Relaxed point defects in Hf2Ta2C3 (C2/m)

Each is one defect in a periodic cell, named by the atoms that it adds and removes. Nearby atoms may have rearranged, and its site needn't be the most stable one. Unless it was free, the lattice is the bulk crystal's, which may come from another functional.

One interstitial S atom (C30Hf20STa20), relaxed in r2SCAN with the lattice free:
71
Lattice="-4.1416 -8.0725 -5.3939 4.1416 -8.0725 5.3939 -10.8085 0 -0.019" pbc="T T T"
Hf -11.007 -8.104 -4.672
C -12.54 -9.734 -4.037
C -7.171 -8.094 -4.045
C -12.554 -6.484 -4.038
Ta -8.496 -9.704 -3.46
Ta -3.075 -8.096 -3.469
Ta -8.52 -6.484 -3.479
S -4.753 -6.484 -2.692
Ta -11.832 -12.93 -1.98
Ta -6.418 -11.312 -1.921
Ta -11.819 -9.704 -1.942
Ta -6.431 -8.096 -1.914
Ta -11.795 -6.484 -1.924
Ta -6.431 -4.873 -1.914
Ta -11.819 -3.265 -1.942
C -2.355 -11.321 -1.365
C -7.774 -9.734 -1.365
C -7.761 -6.484 -1.364
C -7.774 -3.235 -1.365
C -7.757 -12.937 -1.346
C -2.335 -8.094 -1.338
C -2.335 -4.875 -1.338
Hf -3.926 -12.932 -0.752
Hf -9.309 -14.557 -0.743
Hf -9.313 -11.331 -0.72
Hf -3.894 -9.72 -0.691
Hf -9.308 -8.104 -0.73
Hf -9.308 -4.865 -0.73
Hf -3.894 -3.249 -0.691
Hf -9.313 -1.638 -0.72
Hf -3.82 -6.484 -0.518
C -5.384 -14.557 0.008
C -10.793 -12.943 -0.039
C -5.386 -11.323 0.004
C -10.787 -9.718 -0.013
C -5.379 -8.098 0.03
C -10.789 -6.484 -0.017
C -5.379 -4.871 0.03
C -10.787 -3.251 -0.013
C -5.386 -1.646 0.004
Hf -1.544 -14.557 0.529
Hf -6.865 -12.937 0.722
Hf -1.47 -11.321 0.702
Hf -6.86 -9.71 0.712
Hf -6.864 -6.484 0.735
Hf -6.86 -3.259 0.712
Hf -1.47 -1.647 0.702
Hf -1.438 -8.109 0.763
Hf -1.438 -4.86 0.763
C -3.03 -12.947 1.349
C -8.416 -8.105 1.337
C -8.416 -4.864 1.337
C -8.398 -11.307 1.357
C -3.01 -9.72 1.376
C -3.01 -3.248 1.376
C -2.967 -6.484 1.464
Ta 1.067 -12.945 1.925
Ta -4.354 -11.337 1.934
Ta 1.054 -9.729 1.931
Ta 1.048 -6.484 1.904
Ta 1.054 -3.24 1.931
Ta -4.341 -8.111 1.972
Ta -4.341 -4.858 1.972
Ta -7.691 -8.111 3.414
Ta -2.276 -9.729 3.473
Ta -2.271 -6.484 3.5
C 1.744 -6.484 3.941
C 1.787 -9.72 4.029
C -3.615 -8.105 4.048
Hf 0.215 -8.109 4.642
C -6.652 -8.098 5.355
